Relaxed structures from a DFT study of the aqueous cleavage of the Y-O bond of Y(OH)2(H2O)-OSi(OH)3 (a cluster model of a silicate of Y) by H3PO4; 3 further explicit waters

They can include metastable forms and fragments. Learned potentials proposed many of the starting structures.

The reactants' complex (16 H, 14 O, 1 P, 1 Si and 1 Y atoms, singlet), relaxed in B3LYP-D4 in a continuum of water:
33
pbc="F F F"
O 0.237 3.229 0.728
Si 1.477 2.151 0.896
O 1.565 1.695 2.482
O 2.876 2.952 0.539
O 1.331 0.896 -0.09
Y 0.147 -0.772 -0.697
O -0.021 -0.844 -3.054
O 0.533 -1.502 1.526
O -1.479 0.917 -1.141
O -2.963 1.324 3.576
P -2.078 0.72 2.345
O -2.88 -0.486 1.887
O -0.707 0.342 2.919
O -1.979 1.818 1.279
O -1.862 -1.86 -0.075
O 1.745 -2.415 -1.236
O 2.13 -2.268 -3.927
H -0.636 2.816 0.967
H 0.736 1.223 2.766
H 3.085 3.743 1.057
H 0.713 -1.282 -3.55
H 0.061 -0.851 2.138
H -2.295 0.601 -1.56
H -1.755 1.296 -0.248
H 0.191 -2.38 1.754
H 2.014 -3.052 -4.488
H -2.532 -1.925 -0.773
H 2.531 -2.528 -0.679
H -2.564 2.114 3.977
H 2.042 -2.465 -2.178
H -2.299 -1.35 0.689
H 2.908 -1.808 -4.282
H -0.271 -0.049 -3.549

The products' complex (16 H, 14 O, 1 P, 1 Si and 1 Y atoms, singlet), relaxed in B3LYP-D4 in a continuum of water:
33
pbc="F F F"
O 0.631 3.076 -0.01
Si -1.03 2.876 0.001
O -1.568 2.623 1.535
O -1.577 4.381 -0.423
O -1.397 1.691 -0.991
Y 1.223 -0.911 -0.088
O 0.973 0.087 2.018
O 2.391 1.108 -0.354
O 3.066 -1.958 0.965
O -2.994 -2.058 1.661
P -2.065 -0.995 1.151
O -1.607 0.034 2.199
O -2.837 -0.206 -0.012
O -0.786 -1.603 0.483
O 1.51 -2.797 -1.466
O 0.18 -0.024 -1.972
O -1.055 -3.51 -1.474
H 0.996 3.796 0.526
H -1.616 1.667 1.818
H -2.519 4.562 -0.296
H 1.326 0.98 2.151
H 2.85 1.235 -1.199
H 3.699 -2.498 0.464
H 3.584 -1.483 1.635
H 1.776 1.889 -0.251
H -0.463 0.717 -1.63
H -2.289 0.561 -0.414
H 0.607 -3.201 -1.608
H 2.099 -3.517 -1.192
H -0.023 0.13 2.21
H -0.372 -0.653 -2.463
H -1.136 -2.83 -0.76
H -1.579 -3.168 -2.215

An intermediate (16 H, 14 O, 1 P, 1 Si and 1 Y atoms, singlet), relaxed in B3LYP-D4 in a continuum of water:
33
pbc="F F F"
O -3.006 -0.612 -0.774
Si -2.311 0.604 -1.67
O -3.228 0.698 -3.041
O -2.578 1.995 -0.831
O -0.762 0.323 -1.951
Y 1.067 -0.056 -0.859
O 1.045 -2.345 -1.473
O 2.868 -0.281 0.68
O 2.744 0.549 -2.437
O -0.163 -0.488 0.959
P -0.984 0.375 1.955
O -2.473 -0.254 1.952
O -0.473 0.25 3.369
O -1.083 1.811 1.431
O 2.222 -0.009 3.264
O 0.982 2.205 -0.131
O -1.286 -2.713 -0.172
H -2.823 -0.358 1.033
H -2.928 1.301 -3.737
H -2.067 2.039 0.02
H 0.228 -2.738 -1.069
H 2.658 -0.155 1.651
H 2.495 0.946 -3.288
H 3.557 1.001 -2.159
H 3.731 0.131 0.525
H -2.522 -1.468 -0.743
H 1.235 0.103 3.343
H 0.215 2.215 0.522
H -0.933 -2.026 0.447
H 1.755 2.542 0.348
H 2.6 0.788 3.665
H -1.566 -3.459 0.379
H 1.786 -2.912 -1.208

An intermediate (16 H, 14 O, 1 P, 1 Si and 1 Y atoms, singlet), relaxed in B3LYP-D4 in a continuum of water:
33
pbc="F F F"
O -0.558 -2.897 -1.341
Si 0.457 -2.675 -0.09
O 0.236 -4.013 0.832
O 2.016 -2.469 -0.49
O 0.053 -1.28 0.72
Y 0.791 0.997 0.275
O 2.727 -0.096 0.163
O 0.994 0.277 -2.012
O 2.098 2.284 1.85
O -1.464 -0.613 -2.363
P -2.25 0.312 -1.426
O -3.121 1.323 -2.359
O -3.287 -0.385 -0.574
O -1.285 1.185 -0.609
O -0.547 1.277 2.247
O 1.036 3.128 -0.787
O -2.289 -0.774 1.816
H -0.932 -2.069 -1.762
H 0.883 -4.19 1.531
H 2.397 -1.542 -0.238
H 3.264 -0.104 0.968
H 0.116 -0.097 -2.315
H 1.72 3.101 2.214
H 3 2.514 1.575
H 1.679 -0.365 -2.25
H 0.766 3.202 -1.717
H -0.839 -1.231 1.172
H -1.277 0.61 2.265
H -0.105 1.218 3.108
H -2.579 1.81 -3.001
H 1.886 3.592 -0.719
H -2.786 -0.65 0.949
H -2.802 -1.382 2.368

An intermediate (16 H, 14 O, 1 P, 1 Si and 1 Y atoms, singlet), relaxed in B3LYP-D4 in a continuum of water:
33
pbc="F F F"
O -3.032 0.019 -1.012
Si -2.063 1.238 -1.599
O -2.818 1.763 -2.967
O -2.159 2.471 -0.501
O -0.566 0.728 -1.8
Y 0.943 0.084 -0.353
O 2.827 0.182 -1.851
O 2.599 -0.467 1.276
O 1.779 2.338 -0.207
O -0.425 -1.255 1.013
P -1.03 -0.132 1.897
O -2.621 -0.124 1.692
O -0.802 -0.292 3.374
O -0.433 1.149 1.267
O 1.832 -0.606 3.83
O 0.936 -2.037 -1.488
O -1.741 -2.423 -0.991
H -2.891 -0.059 0.739
H -2.388 2.471 -3.469
H -1.596 2.265 0.28
H 3.279 -0.643 -2.088
H 2.35 -0.536 2.243
H 2.043 2.792 -1.023
H 1.181 2.95 0.252
H 3.459 -0.021 1.247
H -2.705 -0.898 -1.172
H 0.844 -0.517 3.738
H 0.007 -2.37 -1.518
H -1.375 -2.106 -0.122
H 1.257 -2.051 -2.403
H 1.975 -1.484 4.215
H -2.194 -3.259 -0.808
H 3.53 0.832 -1.69

An intermediate (16 H, 14 O, 1 P, 1 Si and 1 Y atoms, singlet), relaxed in B3LYP-D4 in a continuum of water:
33
pbc="F F F"
O 3.457 -0.722 -0.485
Si 2.943 -0.008 0.875
O 2.95 1.633 0.881
O 3.885 -0.494 2.114
O 1.335 -0.291 1.098
Y -0.797 0.611 0.214
O 0.327 2.502 1.198
O -2.311 0.173 1.946
O 0.602 1.266 -1.593
O -1.84 -0.498 -1.44
P -1.379 -1.962 -1.089
O -2.577 -2.865 -0.809
O -0.45 -2.52 -2.168
O -0.574 -1.685 0.24
O -3.788 -1.951 1.373
O -2.305 2.345 -0.428
O 1.669 -1.024 -2.468
H 2.819 -0.863 -1.238
H 3.779 2.126 0.972
H 4.212 -1.407 2.128
H 0.112 3.385 0.86
H -2.914 -0.613 1.765
H 1.309 1.91 -1.435
H 1.026 0.486 -2.046
H -2.876 0.885 2.285
H 2.011 -1.142 -3.366
H -4.695 -1.712 1.127
H -2.519 3.057 0.196
H 0.933 -1.162 0.835
H -3.146 2.092 -0.842
H -3.374 -2.321 0.533
H 0.869 -1.647 -2.374
H 1.305 2.415 1.139
